Relaxed structures: P63/mcm Mn5Ge3(0001) on P63/mmc Ru(0001)

1 cell of Mn5Ge3(0001) on 7 of Ru(0001), with [11-20] along [5-4-10]; the film is strained by −0.3% and −0.3% in the plane and +0.4% along its normal. The learned potential PET-MAD placed the film on the substrate, for up to three pairs of terminations. DFT then relaxed up to 6 Å on each side of the interface, with the rest of the substrate held and the rest of the film rigid, and the same atoms of each slab alone.

The interface (15 Ge, 25 Mn and 42 Ru atoms), relaxed in r2SCAN+rVV10:
82
Lattice="-1.3496 7.0126 0 -5.3983 -4.6751 0 0 0 38.4" pbc="T T F"
Ru -5.397 -3.118 7.139
Ru -4.048 -0.78 7.139
Ru -1.349 -0.78 7.139
Ru -5.397 1.557 7.139
Ru -2.698 1.557 7.139
Ru -4.048 3.895 7.139
Ru -1.349 3.895 7.139
Ru -5.398 -1.558 9.191
Ru -2.699 -1.558 9.191
Ru -4.049 0.779 9.191
Ru -1.349 0.78 9.191
Ru -5.398 3.117 9.191
Ru -2.699 3.117 9.191
Ru -1.349 5.455 9.191
Ru -5.399 -3.118 11.343
Ru -4.049 -0.78 11.343
Ru -1.35 -0.78 11.343
Ru -5.399 1.557 11.343
Ru -2.7 1.557 11.343
Ru -4.049 3.895 11.343
Ru -1.35 3.895 11.343
Ru -5.399 -1.561 13.465
Ru -2.699 -1.558 13.485
Ru -4.054 0.782 13.465
Ru -1.351 0.777 13.494
Ru -5.406 3.12 13.486
Ru -2.704 3.11 13.485
Ru -1.353 5.448 13.465
Ru -5.448 -3.099 15.587
Ru -4.059 -0.76 15.599
Ru -1.309 -0.75 15.582
Ru -5.414 1.54 15.601
Ru -2.694 1.506 15.583
Ru -4.05 3.894 15.623
Ru -1.33 3.891 15.599
Ru -2.671 -1.355 17.608
Ru -5.588 3.042 17.61
Ru -2.541 2.989 17.611
Ru -5.375 -1.527 17.75
Ru -4.089 0.784 17.748
Ru -1.337 5.417 17.749
Ru -1.353 0.779 18.442
Mn -4.046 3.899 19.096
Ge -4.935 -2.806 19.968
Ge -3.197 1.808 19.971
Ge -2.664 5.683 19.972
Mn -3.789 -0.607 20.108
Mn -5.674 1.703 20.106
Mn -1.334 3.589 20.105
Mn -1.348 0.783 21.24
Mn -4.048 3.902 21.4
Mn -5.073 -1.684 22.549
Mn -1.623 5.243 22.549
Ge -2.726 -0.912 22.579
Mn -4.096 1.129 22.55
Ge -5.937 2.776 22.577
Ge -2.128 2.825 22.577
Mn -1.347 0.784 23.808
Mn -4.045 3.9 23.838
Ge -4.862 -2.765 25.069
Mn -3.767 -0.56 25.069
Mn -5.721 1.696 25.069
Ge -3.264 1.85 25.069
Mn -1.3 3.551 25.069
Ge -2.661 5.602 25.069
Mn -1.346 0.783 26.319
Mn -4.045 3.9 26.319
Mn -5.069 -1.689 27.569
Ge -2.731 -0.919 27.569
Mn -4.092 1.132 27.569
Ge -5.928 2.773 27.569
Ge -2.128 2.833 27.569
Mn -1.625 5.243 27.569
Mn -1.346 0.783 28.819
Mn -4.045 3.9 28.819
Ge -4.862 -2.765 30.069
Mn -3.767 -0.56 30.069
Mn -5.721 1.696 30.069
Ge -3.264 1.85 30.069
Mn -1.3 3.551 30.069
Ge -2.661 5.602 30.069
Mn -4.045 3.9 31.319

The strained slab of P63/mcm Mn5Ge3(0001) alone (15 Ge and 25 Mn atoms), relaxed in r2SCAN+rVV10:
40
Lattice="-1.3496 7.0126 0 -5.3983 -4.6751 0 0 0 25.6" pbc="T T F"
Mn -4.048 3.89 6.355
Ge -4.897 -2.767 7.53
Ge -3.255 1.809 7.529
Ge -2.642 5.618 7.53
Mn -3.73 -0.603 7.936
Mn -5.713 1.737 7.936
Mn -1.35 3.525 7.937
Mn -1.349 0.775 8.85
Mn -4.047 3.89 9.036
Mn -5.063 -1.708 10.331
Ge -2.716 -0.931 10.296
Mn -4.088 1.136 10.329
Ge -5.935 2.779 10.295
Ge -2.14 2.814 10.297
Mn -1.639 5.233 10.328
Mn -1.348 0.775 11.534
Mn -4.048 3.892 11.56
Ge -4.864 -2.772 12.8
Mn -3.769 -0.567 12.8
Mn -5.723 1.689 12.8
Ge -3.266 1.843 12.8
Mn -1.302 3.543 12.8
Ge -2.663 5.595 12.8
Mn -1.348 0.776 14.05
Mn -4.048 3.893 14.05
Mn -5.071 -1.696 15.3
Ge -2.733 -0.926 15.3
Mn -4.094 1.125 15.3
Ge -5.93 2.766 15.3
Ge -2.13 2.826 15.3
Mn -1.627 5.236 15.3
Mn -1.348 0.776 16.549
Mn -4.048 3.893 16.549
Ge -4.864 -2.772 17.799
Mn -3.769 -0.567 17.799
Mn -5.723 1.689 17.799
Ge -3.266 1.843 17.799
Mn -1.302 3.543 17.799
Ge -2.663 5.595 17.799
Mn -4.048 3.893 19.049

The interface (15 Ge, 25 Mn and 42 Ru atoms), relaxed in r2SCAN+rVV10:
82
Lattice="-1.3496 7.0126 0 -5.3983 -4.6751 0 0 0 38.4" pbc="T T F"
Ru -5.397 -3.118 7.256
Ru -4.048 -0.78 7.256
Ru -1.349 -0.78 7.256
Ru -5.397 1.557 7.256
Ru -2.698 1.557 7.256
Ru -4.048 3.895 7.256
Ru -1.349 3.895 7.256
Ru -5.398 -1.558 9.308
Ru -2.699 -1.558 9.308
Ru -4.049 0.779 9.308
Ru -1.349 0.78 9.308
Ru -5.398 3.117 9.308
Ru -2.699 3.117 9.308
Ru -1.349 5.455 9.308
Ru -5.399 -3.118 11.46
Ru -4.049 -0.78 11.46
Ru -1.35 -0.78 11.46
Ru -5.399 1.557 11.46
Ru -2.7 1.557 11.46
Ru -4.049 3.895 11.46
Ru -1.35 3.895 11.46
Ru -5.405 -1.57 13.598
Ru -2.701 -1.566 13.597
Ru -4.058 0.776 13.599
Ru -1.35 0.783 13.598
Ru -5.402 3.115 13.621
Ru -2.712 3.12 13.598
Ru -1.345 5.456 13.599
Ru -5.38 -3.129 15.739
Ru -4.052 -0.794 15.702
Ru -1.341 -0.775 15.701
Ru -5.402 1.58 15.739
Ru -2.71 1.56 15.701
Ru -4.07 3.879 15.739
Ru -1.352 3.894 15.702
Ru -5.407 -1.535 17.774
Ru -2.684 -1.521 17.775
Ru -4.025 0.741 17.775
Ru -1.395 0.775 17.776
Ru -2.679 3.103 17.772
Ru -1.374 5.438 17.774
Ru -5.401 3.113 18.295
Ge -5.394 0.991 19.847
Ge -0.495 1.836 19.848
Ge -3.56 4.183 19.845
Mn -4.002 -1.081 20.048
Mn -1.114 -0.585 20.051
Mn -2.987 1.668 20.052
Mn -1.351 3.897 20.993
Mn -5.398 3.117 21.108
Ge -4.833 -1.846 22.415
Mn -2.37 -1.712 22.392
Mn -4.346 0.571 22.392
Mn -1.381 1.141 22.392
Ge -3.23 2.771 22.416
Ge -1.383 6.088 22.416
Mn -5.396 3.117 23.62
Mn -1.348 3.896 23.606
Mn -3.999 -1.128 24.877
Mn -1.068 -0.564 24.877
Ge -5.361 0.923 24.877
Mn -3.022 1.692 24.877
Ge -0.565 1.846 24.877
Ge -3.513 4.244 24.877
Mn -5.396 3.117 26.127
Mn -1.347 3.896 26.127
Ge -4.828 -1.846 27.376
Mn -2.371 -1.693 27.376
Mn -4.325 0.564 27.376
Mn -1.393 1.128 27.376
Ge -3.229 2.769 27.376
Ge -1.382 6.089 27.376
Mn -5.396 3.117 28.626
Mn -1.347 3.896 28.626
Mn -3.999 -1.128 29.876
Mn -1.068 -0.564 29.876
Ge -5.361 0.923 29.876
Mn -3.022 1.692 29.876
Ge -0.565 1.846 29.876
Ge -3.513 4.244 29.876
Mn -5.396 3.117 31.126
Mn -1.347 3.896 31.126

The strained slab of P63/mcm Mn5Ge3(0001) alone (15 Ge and 25 Mn atoms), relaxed in r2SCAN+rVV10:
40
Lattice="-1.3496 7.0126 0 -5.3983 -4.6751 0 0 0 25.6" pbc="T T F"
Ge -5.36 0.93 7.033
Ge -0.57 1.851 7.033
Ge -3.515 4.256 7.035
Mn -4.022 -1.139 7.33
Mn -1.045 -0.564 7.33
Mn -3.029 1.727 7.33
Mn -5.397 3.125 8.286
Mn -1.348 3.903 8.286
Ge -4.839 -1.847 9.684
Mn -2.368 -1.699 9.719
Mn -4.34 0.577 9.717
Mn -1.383 1.146 9.718
Ge -3.233 2.791 9.685
Ge -1.368 6.093 9.682
Mn -5.396 3.125 10.915
Mn -1.348 3.904 10.915
Mn -4 -1.12 12.175
Mn -1.069 -0.556 12.175
Ge -5.362 0.931 12.175
Mn -3.023 1.7 12.175
Ge -0.566 1.854 12.175
Ge -3.514 4.252 12.175
Mn -5.397 3.125 13.425
Mn -1.348 3.904 13.425
Ge -4.829 -1.838 14.675
Mn -2.372 -1.684 14.675
Mn -4.326 0.572 14.675
Mn -1.395 1.136 14.675
Ge -3.23 2.777 14.675
Ge -1.383 6.098 14.675
Mn -5.397 3.125 15.925
Mn -1.348 3.904 15.925
Mn -4 -1.12 17.174
Mn -1.069 -0.556 17.174
Ge -5.362 0.931 17.174
Mn -3.023 1.7 17.174
Ge -0.566 1.854 17.174
Ge -3.514 4.252 17.174
Mn -5.397 3.125 18.424
Mn -1.348 3.904 18.424

The interface (15 Ge, 25 Mn and 42 Ru atoms), relaxed in r2SCAN+rVV10:
82
Lattice="-1.3496 7.0126 0 -5.3983 -4.6751 0 0 0 38.4" pbc="T T F"
Ru -5.397 -3.118 7.537
Ru -4.048 -0.78 7.537
Ru -1.349 -0.78 7.537
Ru -5.397 1.557 7.537
Ru -2.698 1.557 7.537
Ru -4.048 3.895 7.537
Ru -1.349 3.895 7.537
Ru -5.398 -1.558 9.59
Ru -2.699 -1.558 9.59
Ru -4.049 0.779 9.59
Ru -1.349 0.78 9.59
Ru -5.398 3.117 9.59
Ru -2.699 3.117 9.59
Ru -1.349 5.455 9.59
Ru -5.399 -3.118 11.741
Ru -4.049 -0.78 11.741
Ru -1.35 -0.78 11.741
Ru -5.399 1.557 11.741
Ru -2.7 1.557 11.741
Ru -4.049 3.895 11.741
Ru -1.35 3.895 11.741
Ru -5.405 -1.569 13.885
Ru -2.705 -1.556 13.88
Ru -4.052 0.79 13.884
Ru -1.352 0.788 13.889
Ru -5.413 3.12 13.888
Ru -2.704 3.111 13.883
Ru -1.347 5.458 13.878
Ru -4.071 -0.752 15.955
Ru -1.339 -0.779 15.999
Ru -2.708 1.544 16.014
Ru -5.385 1.576 15.994
Ru -4.06 3.886 15.99
Ru -1.354 3.896 15.981
Ru -5.405 -3.12 16.079
Ru -2.749 -1.55 17.991
Ru -5.378 -1.45 18.074
Ru -1.457 0.715 18.123
Ru -2.69 3.145 18.071
Ru -1.321 5.428 18.065
Ru -4.069 0.808 18.186
Ru -5.329 3.061 18.151
Mn -5.481 -3.018 19.87
Mn -2.865 4.974 19.944
Mn -3.859 -0.7 20.448
Mn -2.93 2.055 20.478
Mn -5.776 1.534 20.636
Ge -0.936 3.763 20.816
Ge -1.513 0.074 21.144
Ge -4.691 3.766 21.085
Mn -5.513 -2.857 22.357
Mn -2.747 4.85 22.387
Mn -5.427 -0.129 23.457
Ge -3.598 -1.77 23.555
Mn -2.499 0.432 23.605
Mn -4.457 2.689 23.569
Ge -1.999 2.838 23.596
Ge -1.388 6.594 23.551
Mn -5.468 -2.908 24.835
Mn -2.781 4.904 24.842
Mn -3.798 -0.693 26.063
Ge -1.459 0.076 26.063
Mn -5.752 1.563 26.063
Mn -2.821 2.127 26.063
Ge -4.657 3.768 26.063
Ge -0.857 3.828 26.063
Mn -5.473 -2.897 27.313
Mn -2.774 4.895 27.313
Ge -3.591 -1.77 28.563
Mn -5.426 -0.129 28.563
Mn -2.495 0.435 28.563
Mn -4.449 2.691 28.563
Ge -1.992 2.845 28.563
Ge -1.39 6.597 28.563
Mn -5.473 -2.897 29.813
Mn -2.774 4.895 29.813
Mn -3.798 -0.693 31.063
Ge -1.459 0.076 31.063
Mn -5.752 1.563 31.063
Mn -2.821 2.127 31.063
Ge -4.657 3.768 31.063
Ge -0.857 3.828 31.063

The strained slab of P63/mcm Mn5Ge3(0001) alone (15 Ge and 25 Mn atoms), relaxed in r2SCAN+rVV10:
40
Lattice="-1.3496 7.0126 0 -5.3983 -4.6751 0 0 0 25.6" pbc="T T F"
Mn -5.707 -2.807 6.987
Mn -3.007 4.983 6.987
Ge -1.733 0.179 8.14
Ge -4.883 3.815 8.138
Ge -1.058 3.945 8.141
Mn -4.019 -0.674 8.588
Mn -6.053 1.676 8.591
Mn -3.002 2.263 8.588
Mn -5.706 -2.808 9.624
Mn -3.008 4.983 9.624
Ge -3.821 -1.699 10.934
Ge -2.212 2.945 10.934
Ge -1.641 6.692 10.935
Mn -5.671 -0.05 10.959
Mn -2.717 0.519 10.963
Mn -4.686 2.794 10.96
Mn -5.706 -2.808 12.186
Mn -3.007 4.983 12.186
Mn -4.031 -0.605 13.425
Ge -1.692 0.164 13.425
Mn -5.985 1.652 13.425
Mn -3.054 2.216 13.425
Ge -4.889 3.856 13.425
Ge -1.09 3.917 13.425
Mn -5.706 -2.809 14.675
Mn -3.007 4.983 14.675
Ge -3.824 -1.681 15.925
Mn -5.659 -0.041 15.925
Mn -2.728 0.523 15.925
Mn -4.682 2.78 15.925
Ge -2.225 2.933 15.925
Ge -1.622 6.685 15.925
Mn -5.706 -2.809 17.174
Mn -3.007 4.983 17.174
Mn -4.031 -0.605 18.424
Ge -1.692 0.164 18.424
Mn -5.985 1.652 18.424
Mn -3.054 2.216 18.424
Ge -4.889 3.856 18.424
Ge -1.09 3.917 18.424
